Relaxed surfaces of ZrSc2Co (Cmcm)

Miller indices refer to the conventional cell with roughly a = 3.3 Å, b = 10.9 Å, c = 8.9 Å. A slab's termination, or an adsorbate's site, needn't be the most stable one. Unless it was free, the lattice is the bulk crystal's, which may come from another functional.

A (010) slab (6 Co, 12 Sc and 6 Zr atoms), relaxed in r2SCAN:
24
Lattice="3.3022 0 0 0 8.8716 0 0 0 29.8547" pbc="T T F"
Zr 0 2.218 7.68
Sc 1.651 5.062 8.188
Sc 1.651 8.245 8.188
Co 1.651 2.218 9.392
Co 0 6.654 9.405
Sc 0 0.6 10.658
Sc 0 3.836 10.658
Zr 1.651 6.654 11.308
Zr 1.651 2.218 13.015
Sc 0 5.069 13.701
Sc 0 8.239 13.701
Co 0 2.218 14.875
Co 1.651 6.654 14.979
Sc 1.651 0.633 16.154
Sc 1.651 3.803 16.154
Zr 0 6.654 16.84
Zr 0 2.218 18.547
Sc 1.651 5.036 19.196
Sc 1.651 8.271 19.196
Co 1.651 2.218 20.45
Co 0 6.654 20.462
Sc 0 0.626 21.667
Sc 0 3.81 21.667
Zr 1.651 6.654 22.175

A (001) slab (4 Co, 8 Sc and 4 Zr atoms), relaxed in r2SCAN:
16
Lattice="3.3022 0 0 1.6511 5.4982 0 0 0 31.4808" pbc="T T F"
Sc 3.302 1.965 7.703
Zr 3.302 4.927 9.029
Co 1.651 2.963 9.304
Sc 3.302 1.579 10.775
Sc 1.651 4.078 11.851
Co 3.302 2.741 13.468
Zr 1.651 0.861 13.575
Sc 1.651 3.97 15.066
Sc 3.302 1.528 16.415
Zr 3.302 4.638 17.906
Co 1.651 2.757 18.012
Sc 3.302 1.421 19.629
Sc 1.651 3.919 20.706
Co 3.302 2.535 22.177
Zr 1.651 0.571 22.452
Sc 1.651 3.533 23.778

A (041) slab (8 Co, 16 Sc and 8 Zr atoms), relaxed in r2SCAN:
32
Lattice="3.3022 0 0 1.6511 18.5755 0 0 0 27.8761" pbc="T T F"
Zr 1.651 14.265 7.913
Sc 3.302 11.696 9.067
Co 3.302 14.787 9.526
Sc 3.302 8.614 9.925
Sc 1.651 16.677 10.103
Zr 1.651 5.777 10.228
Co 1.651 10.464 10.675
Sc 1.651 13.57 11.109
Sc 3.302 3.158 11.477
Co 3.302 6.195 11.886
Zr 3.302 11.002 12.476
Sc 3.302 0.201 12.62
Sc 1.651 8.103 12.637
Zr 3.302 15.888 12.8
Co 1.651 2.236 13.19
Sc 1.651 4.942 13.542
Sc 1.651 13.296 14.334
Co 1.651 16.002 14.686
Zr 3.302 2.351 15.076
Sc 1.651 10.136 15.239
Sc 3.302 18.038 15.256
Zr 3.302 7.236 15.4
Co 3.302 12.044 15.99
Sc 3.302 15.08 16.399
Sc 1.651 4.669 16.768
Co 1.651 7.775 17.201
Zr 1.651 12.462 17.648
Sc 1.651 1.562 17.773
Sc 3.302 9.625 17.951
Co 3.302 3.452 18.35
Sc 3.302 6.543 18.809
Zr 1.651 3.974 19.963

A (023) slab (8 Co, 16 Sc and 8 Zr atoms), relaxed in r2SCAN:
32
Lattice="3.3022 0 0 1.6511 18.7292 0 0 0 24.0606" pbc="T T F"
Zr 3.302 16.399 7.826
Sc 1.651 0.944 7.982
Co 3.302 6.196 8.147
Sc 1.651 4.385 8.208
Sc 1.651 13.609 8.204
Sc 3.302 10.733 8.311
Zr 1.651 7.912 8.648
Co 1.651 17.892 8.823
Co 1.651 10.933 10.164
Zr 3.302 2.401 10.339
Sc 1.651 15.653 10.629
Sc 3.302 5.827 10.65
Zr 3.302 12.828 10.767
Sc 3.302 18.325 10.832
Sc 3.302 9.053 11.074
Co 1.651 3.896 11.485
Co 3.302 16.113 12.576
Sc 1.651 10.956 12.987
Sc 1.651 1.684 13.229
Zr 1.651 7.182 13.293
Sc 3.302 4.356 13.432
Sc 1.651 14.182 13.41
Zr 1.651 17.608 13.722
Co 3.302 9.076 13.896
Co 3.302 2.117 15.237
Zr 3.302 12.098 15.413
Sc 1.651 9.276 15.75
Sc 3.302 6.4 15.856
Co 1.651 13.813 15.914
Sc 3.302 15.624 15.853
Sc 1.651 0.336 16.079
Zr 1.651 3.61 16.235

A (011) slab (6 Co, 12 Sc and 6 Zr atoms), relaxed in r2SCAN:
24
Lattice="3.3022 0 0 0 14.129 0 0 0 24.8015" pbc="T T F"
Zr 1.651 4.787 7.839
Sc 0 1.917 7.86
Sc 1.651 8.089 8.418
Co 0 6.188 9.013
Sc 1.651 11.766 9.084
Co 0 13.685 9.317
Zr 1.651 0.974 10.422
Sc 0 3.776 10.523
Zr 0 9.291 10.927
Sc 1.651 6.408 11.068
Sc 0 12.591 11.719
Co 1.651 10.621 12.26
Co 1.651 3.913 12.541
Sc 0 1.943 13.083
Sc 1.651 8.127 13.733
Zr 0 5.244 13.875
Sc 0 10.758 14.279
Zr 1.651 13.561 14.379
Co 0 0.85 15.484
Sc 1.651 2.768 15.718
Co 0 8.346 15.789
Sc 1.651 6.446 16.383
Sc 0 12.618 16.942
Zr 1.651 9.747 16.963
